Relaxed crystal structures

Ba5Ir2O12 (R-3m), relaxed in r2SCAN:
{"group": "R-3m", "cell": {"a": 5.811, "c": 31.141}, "sites": [["Ba", "3a", 0, 0, 0], ["Ba", "6c", 0, 0, 0.1343], ["Ba", "6c", 0, 0, 0.2699], ["Ir", "6c", 0, 0, 0.4281], ["O", "18h", 0.1533, 0.8467, 0.6083], ["O", "18h", 0.1572, 0.8428, 0.461]]}

Ba38O39 (I4/m), relaxed in r2SCAN:
{"group": "I4/m", "cell": {"a": 14.127, "c": 16.561}, "sites": [["Ba", "8h", 0.2233, 0.8517, 0], ["Ba", "8h", 0.3877, 0.0778, 0], ["Ba", "8h", 0.4579, 0.6957, 0], ["Ba", "4e", 0, 0, 0.3375], ["Ba", "16i", 0.1883, 0.0381, 0.1633], ["Ba", "16i", 0.4209, 0.8848, 0.1675], ["Ba", "16i", 0.3465, 0.269, 0.1662], ["O", "8h", 0.2119, 0.0422, 0], ["O", "8h", 0.4182, 0.8822, 0], ["O", "8h", 0.3478, 0.2709, 0], ["O", "2b", 0, 0, 0.5], ["O", "4e", 0, 0, 0.1868], ["O", "16i", 0.2291, 0.8465, 0.1669], ["O", "16i", 0.385, 0.0778, 0.1681], ["O", "16i", 0.4612, 0.6946, 0.1663]]}

Ba5IrO8 (P-1), relaxed in r2SCAN:
{"group": "P-1", "cell": {"a": 6.479, "b": 6.061, "c": 7.347, "alpha": 64.74, "beta": 90.37, "gamma": 90.2}, "sites": [["Ir", "1a", 0, 0, 0], ["Ba", "1e", 0.5, 0.5, 0], ["Ba", "2i", 0.4792, 0.8404, 0.2873], ["Ba", "2i", 1.0232, 0.3569, 0.2964], ["O", "2i", 0.0536, 0.8453, 0.2924], ["O", "2i", 0.7931, 0.2035, 0.0387], ["O", "2i", 0.2079, 0.2416, 0.968], ["O", "2i", 0.4034, 0.3454, 0.3705]]}

Ba4IrO7 (P-1), relaxed in r2SCAN:
{"group": "P-1", "cell": {"a": 6.395, "b": 6.101, "c": 11.466, "alpha": 91.72, "beta": 105.74, "gamma": 90.15}, "sites": [["Ir", "2i", 0.3478, 0.2408, 0.202], ["Ba", "2i", 0.851, 0.7295, 0.1954], ["Ba", "2i", 0.9206, 0.2206, 0.3727], ["Ba", "2i", 0.4587, 0.7379, 0.3787], ["Ba", "2i", 0.7424, 0.2261, -0.0092], ["O", "2i", 0.5003, 0.2538, 0.3754], ["O", "2i", 0.187, 0.2241, 0.0324], ["O", "2i", 0.1349, 0.437, 0.233], ["O", "2i", 0.5634, 0.0429, 0.1658], ["O", "2i", 0.5155, 0.4871, 0.1719], ["O", "2i", 0.1789, -0.0095, 0.2259], ["O", "2i", 0.8627, 0.7849, 0.4158]]}

Ba4IrO7 (P-1), relaxed in r2SCAN:
{"group": "P-1", "cell": {"a": 6.636, "b": 5.979, "c": 11.218, "alpha": 89.88, "beta": 101.34, "gamma": 89.96}, "sites": [["Ir", "2i", 0.4005, 0.2491, 0.212], ["Ba", "2i", 0.9053, 0.7453, 0.1903], ["Ba", "2i", 0.9372, 0.2381, 0.3733], ["Ba", "2i", 0.4974, 0.7512, 0.3791], ["Ba", "2i", 0.6568, 0.2502, -0.0299], ["O", "2i", 0.5227, 0.2431, 0.3847], ["O", "2i", 0.2917, 0.2575, 0.0377], ["O", "2i", 0.2115, 0.4761, 0.2372], ["O", "2i", 0.5992, 0.0247, 0.1808], ["O", "2i", 0.599, 0.4769, 0.1861], ["O", "2i", 0.2123, 0.0157, 0.2309], ["O", "2i", 0.8899, 0.7697, 0.4129]]}

Ba7Ir2O14 (P1), relaxed in r2SCAN:
{"group": "P1", "cell": {"a": 6.502, "b": 6.037, "c": 11.196, "alpha": 89.89, "beta": 100.72, "gamma": 89.45}, "sites": [["Ir", "1a", 0.4005, 0.2491, 0.212], ["Ir", "1a", 0.5886, 0.7422, 0.7777], ["Ba", "1a", 0.9133, 0.7496, 0.1671], ["Ba", "1a", 0.0833, 0.2534, 0.8114], ["Ba", "1a", 0.9393, 0.258, 0.3684], ["Ba", "1a", 0.053, 0.7608, 0.6173], ["Ba", "1a", 0.4972, 0.7478, 0.3617], ["Ba", "1a", 0.5019, 0.2375, 0.6131], ["Ba", "1a", 0.6209, 0.2504, 0.9682], ["O", "1a", 0.5255, 0.2449, 0.3821], ["O", "1a", 0.4828, 0.7666, 0.6056], ["O", "1a", 0.2773, 0.2492, 0.0467], ["O", "1a", 0.7039, 0.6935, 0.9402], ["O", "1a", 0.2105, 0.4711, 0.2463], ["O", "1a", 0.7817, 0.5296, 0.7364], ["O", "1a", 0.6109, 0.0343, 0.1837], ["O", "1a", 0.393, 0.9571, 0.8065], ["O", "1a", 0.6003, 0.4614, 0.1839], ["O", "1a", 0.3914, 0.5054, 0.7856], ["O", "1a", 0.2114, 0.0318, 0.2431], ["O", "1a", 0.7786, 0.9838, 0.7701], ["O", "1a", 0.8952, 0.7049, 0.3967], ["O", "1a", 0.1, 0.1911, 0.5874]]}

Ba4IrO7 (C2), relaxed in r2SCAN:
{"group": "C2", "cell": {"a": 10.535, "b": 6.063, "c": 7.34, "beta": 118.71}, "sites": [["Ir", "2a", 0, 0, 0], ["Ba", "4c", 0.8797, 0.4991, 0.1353], ["Ba", "4c", 0.3274, 0.4615, 0.468], ["O", "4c", 0.1351, 0.7733, 0.1757], ["O", "4c", 0.1309, 0.2236, 0.1846], ["O", "4c", 0.9057, 0.0118, 0.1716], ["O", "2b", 0, 0.6304, 0.5]]}

Ba4IrO7 (Pc), relaxed in r2SCAN:
{"group": "Pc", "cell": {"a": 7.325, "b": 6.074, "c": 10.52, "beta": 118.61}, "sites": [["Ir", "2a", 0, 0.2557, 0], ["Ba", "2a", 0.1359, 0.7533, 0.8781], ["Ba", "2a", 0.8646, 0.751, 0.1219], ["Ba", "2a", 0.4678, 0.7534, 0.3011], ["Ba", "2a", 0.5326, 0.2336, 0.1604], ["O", "2a", 0.1746, 0.0407, 0.144], ["O", "2a", 0.1827, 0.4781, 0.1333], ["O", "2a", 0.175, 0.2524, 0.9068], ["O", "2a", 0.8218, 0.4796, 0.864], ["O", "2a", 0.8299, 0.0183, 0.8755], ["O", "2a", 0.8159, 0.269, 0.085], ["O", "2a", 0.5003, 0.8238, 0.0656]]}

Ba7Ir2O13 (P-1), relaxed in r2SCAN:
{"group": "P-1", "cell": {"a": 6.595, "b": 5.977, "c": 19.821, "alpha": 90.2, "beta": 93.72, "gamma": 89.74}, "sites": [["Ir", "2i", 0.2662, 0.2494, 0.1036], ["Ir", "2i", 0.9644, 0.7471, 0.3394], ["Ba", "2i", 0.7593, 0.7504, 0.1165], ["Ba", "2i", 0.2323, 0.7548, 0.001], ["Ba", "2i", 0.2792, 0.7439, 0.2039], ["Ba", "2i", 0.4739, 0.2406, 0.3273], ["Ba", "2i", 0.9473, 0.244, 0.2378], ["Ba", "2i", 0.4663, 0.7344, 0.4294], ["Ba", "2i", 0.0226, 0.252, 0.4327], ["O", "2i", 0.3344, 0.2224, 0.2001], ["O", "2i", 0.181, 0.276, 0.0092], ["O", "2i", 0.0447, 0.4523, 0.1252], ["O", "2i", 0.0765, 0.0006, 0.1108], ["O", "2i", 0.4778, 0.0441, 0.0841], ["O", "2i", 0.4417, 0.5039, 0.0977], ["O", "2i", 0.0473, 0.7337, 0.4354], ["O", "2i", 0.8926, 0.7667, 0.2423], ["O", "2i", 0.7679, 0.971, 0.3561], ["O", "2i", 0.772, 0.5116, 0.3474], ["O", "2i", 0.1704, 0.5233, 0.3199], ["O", "2i", 0.1684, 0.9752, 0.327], ["O", "2i", 0.409, 0.2733, 0.4514]]}

Ba7Ir2O13 (C2), relaxed in r2SCAN:
{"group": "C2", "cell": {"a": 10.379, "b": 6.003, "c": 12.253, "beta": 90.03}, "sites": [["Ba", "2a", 0, 0, 0], ["Ir", "4c", 0.6665, 0, 0.233], ["Ba", "4c", 0.5002, 0.4979, 0.31], ["Ba", "4c", 0.8332, 0.5022, 0.1648], ["Ba", "4c", 0.8367, 0.463, 0.4848], ["O", "4c", 0.7486, 0.222, 0.3276], ["O", "4c", 0.7379, 0.7634, 0.3274], ["O", "4c", 0.5133, 0.0266, 0.3266], ["O", "4c", 0.6036, 0.2346, 0.1413], ["O", "4c", 0.5789, 0.7808, 0.1468], ["O", "4c", 0.8182, 0.978, 0.1445], ["O", "2b", 0.5, 0.632, 0.5]]}

Ba7Ir2O13 (P1), relaxed in r2SCAN:
{"group": "P1", "cell": {"a": 10.413, "b": 5.968, "c": 7.351, "alpha": 90.12, "beta": 118.26, "gamma": 89.57}, "sites": [["Ir", "1a", 0, 0, 0], ["Ir", "1a", 0.4915, 0.4855, -0.0269], ["Ba", "1a", 0.8694, 0.4915, 0.1237], ["Ba", "1a", 0.0987, 0.4915, 0.8415], ["Ba", "1a", 0.3694, -0.0135, 0.0875], ["Ba", "1a", 0.6308, -0.0036, 0.8607], ["Ba", "1a", 0.8087, 0.9287, 0.4669], ["Ba", "1a", 0.154, 0.9738, 0.516], ["Ba", "1a", 0.3311, 0.4886, 0.4467], ["O", "1a", 0.1435, 0.7741, 0.1778], ["O", "1a", 0.8679, 0.769, 0.8355], ["O", "1a", 0.608, 0.2406, 0.1437], ["O", "1a", 0.3464, 0.2681, 0.7865], ["O", "1a", 0.1386, 0.2226, 0.1847], ["O", "1a", 0.8671, 0.2154, 0.8169], ["O", "1a", 0.6263, 0.7142, 0.1407], ["O", "1a", 0.3718, 0.7335, 0.7863], ["O", "1a", 0.8993, 0.0158, 0.1687], ["O", "1a", 0.093, 0.0026, 0.8234], ["O", "1a", 0.3894, 0.5124, 0.1332], ["O", "1a", 0.5851, 0.4604, 0.8027], ["O", "1a", -0.0039, 0.634, 0.4852]]}
